Relaxed structures: Fm-3m YH2(111) on Fm-3m Cu(100)

5 cells of YH2(111) on 9 of Cu(100), with [10-1] along [001]; the film is strained by +1.1% and −2.8% in the plane and +0.4% along its normal. The learned potential PET-MAD placed the film on the substrate, for up to three pairs of terminations. DFT then relaxed up to 6 Å on each side of the interface, with the rest of the substrate held and the rest of the film rigid, and the same atoms of each slab alone.

The interface (63 Cu, 40 H and 20 Y atoms), relaxed in r2SCAN+rVV10:
123
Lattice="2.5239 2.5239 0 -12.6197 10.0957 0 0 0 38.4" pbc="T T F"
Cu -2.524 2.523 7.696
Cu 0 2.523 7.696
Cu 2.524 2.523 7.696
Cu -5.048 5.047 7.696
Cu -2.524 5.047 7.696
Cu -7.572 7.571 7.696
Cu -5.048 7.571 7.696
Cu -10.096 10.095 7.696
Cu -7.572 10.095 7.696
Cu -1.263 1.261 9.414
Cu 1.261 1.261 9.414
Cu -3.787 3.785 9.414
Cu -1.263 3.784 9.414
Cu -6.311 6.308 9.414
Cu -3.787 6.308 9.414
Cu -8.834 8.832 9.414
Cu -6.311 8.832 9.414
Cu -8.834 11.356 9.414
Cu 0.001 0.001 11.192
Cu -2.523 2.525 11.192
Cu 0.001 2.525 11.192
Cu -5.047 5.049 11.192
Cu -2.523 5.049 11.192
Cu -7.571 7.573 11.192
Cu -5.047 7.573 11.192
Cu -10.095 10.097 11.192
Cu -7.571 10.097 11.192
Cu -1.262 1.262 12.946
Cu 1.262 1.262 12.946
Cu -3.786 3.786 12.946
Cu -1.262 3.786 12.946
Cu -6.31 6.31 12.946
Cu -3.786 6.31 12.946
Cu -8.834 8.834 12.946
Cu -6.31 8.834 12.946
Cu -8.834 11.358 12.946
Cu -2.539 2.538 14.703
Cu 0.018 2.505 14.711
Cu -5.034 5.033 14.716
Cu -2.542 5.065 14.709
Cu -7.58 7.578 14.711
Cu -5.032 7.556 14.71
Cu -7.608 10.131 14.72
Cu -10.07 12.594 14.74
Cu -10.104 10.103 14.754
Cu -1.261 1.259 16.399
Cu -1.312 3.835 16.426
Cu -6.265 6.264 16.433
Cu -6.34 8.862 16.404
Cu -3.802 3.799 16.532
Cu -8.861 8.858 16.514
Cu -3.754 6.276 16.558
Cu -11.314 11.312 16.582
Cu -8.844 11.364 16.636
Cu -0.063 2.583 18.009
Cu -7.514 7.512 18.128
Cu -5.095 7.617 18.097
Cu -2.486 2.483 18.273
Cu -2.481 5.002 18.309
Cu -7.499 10.021 18.285
Cu -0.124 0.121 18.398
Cu -5.074 5.072 18.417
Cu -10.073 10.07 18.443
H -0.491 0.479 20.074
H -5.109 5.095 20.122
H -9.721 9.71 20.095
Y -0.089 2.601 20.706
Y -3.607 3.595 20.738
Y -8.191 8.177 20.72
Y -4.635 7.145 20.753
Y -9.143 11.657 20.832
H -6.143 8.654 20.956
H -1.573 4.086 21.234
H -2.025 2.013 21.522
H -3.165 5.675 21.548
H -6.627 6.613 21.551
H -7.687 10.197 21.569
H -11.221 11.209 21.57
H -0.086 2.596 22.98
H -3.604 3.591 22.985
H -4.641 7.15 22.998
H -8.142 8.127 22.991
H -9.185 11.694 23.042
Y -2.103 2.088 23.813
Y -3.15 5.66 23.801
Y -6.649 6.634 23.822
Y -7.69 10.199 23.806
Y -11.211 11.196 23.804
H -0.628 0.613 24.534
H -1.636 4.145 24.517
H -5.164 5.149 24.535
H -6.183 8.691 24.519
H -9.716 9.701 24.547
H -2.135 2.12 26.023
H -3.144 5.654 26.023
H -6.678 6.663 26.023
H -7.687 10.197 26.023
H -11.221 11.206 26.023
Y -0.636 0.621 26.778
Y -1.646 4.154 26.778
Y -5.18 5.164 26.778
Y -6.189 8.697 26.778
Y -9.723 9.707 26.778
H -0.147 2.658 27.563
H -3.68 3.667 27.563
H -4.69 7.201 27.563
H -8.223 8.211 27.563
H -9.233 11.744 27.563
H -0.65 0.634 29.061
H -1.66 4.167 29.061
H -5.193 5.177 29.061
H -6.203 8.71 29.061
H -9.736 9.72 29.061
Y -0.156 2.667 29.755
Y -3.689 3.677 29.755
Y -4.699 7.21 29.755
Y -8.232 8.22 29.755
Y -9.242 11.753 29.755
H -2.182 2.18 30.7
H -3.192 5.714 30.7
H -6.725 6.723 30.7
H -7.735 10.257 30.7
H -11.268 11.266 30.7

The strained slab of Fm-3m YH2(111) alone (40 H and 20 Y atoms), relaxed in r2SCAN+rVV10:
60
Lattice="2.5239 2.5239 0 -12.6197 10.0957 0 0 0 24" pbc="T T F"
H -0.564 0.542 6.624
H -1.574 4.076 6.624
H -5.107 5.086 6.624
H -6.117 8.619 6.624
H -9.65 9.629 6.624
Y -0.07 2.571 7.583
Y -3.603 3.581 7.583
Y -4.613 7.115 7.583
Y -8.146 8.124 7.583
Y -9.156 11.658 7.583
H -2.11 2.088 8.218
H -3.12 5.622 8.218
H -6.653 6.632 8.218
H -7.663 10.165 8.218
H -11.196 11.175 8.218
H -0.09 2.592 9.742
H -3.623 3.602 9.742
H -4.633 7.135 9.742
H -8.166 8.145 9.742
H -9.176 11.678 9.742
Y -2.128 2.107 10.495
Y -3.138 5.641 10.495
Y -6.672 6.65 10.495
Y -7.681 10.184 10.495
Y -11.215 11.193 10.494
H -0.631 0.609 11.275
H -1.641 4.142 11.275
H -5.174 5.152 11.275
H -6.184 8.685 11.275
H -9.717 9.695 11.275
H -2.143 2.122 12.74
H -3.153 5.656 12.74
H -6.686 6.665 12.74
H -7.696 10.199 12.74
H -11.229 11.208 12.74
Y -0.645 0.623 13.494
Y -1.655 4.156 13.494
Y -5.188 5.166 13.494
Y -6.198 8.7 13.494
Y -9.731 9.709 13.494
H -0.155 2.66 14.279
H -3.689 3.67 14.279
H -4.699 7.203 14.279
H -8.232 8.213 14.279
H -9.242 11.746 14.279
H -0.659 0.636 15.778
H -1.669 4.169 15.778
H -5.202 5.179 15.778
H -6.212 8.712 15.778
H -9.745 9.722 15.778
Y -0.164 2.669 16.472
Y -3.698 3.679 16.472
Y -4.707 7.212 16.472
Y -8.241 8.222 16.472
Y -9.251 11.755 16.472
H -2.191 2.182 17.416
H -3.2 5.716 17.416
H -6.734 6.725 17.416
H -7.743 10.259 17.416
H -11.277 11.268 17.416
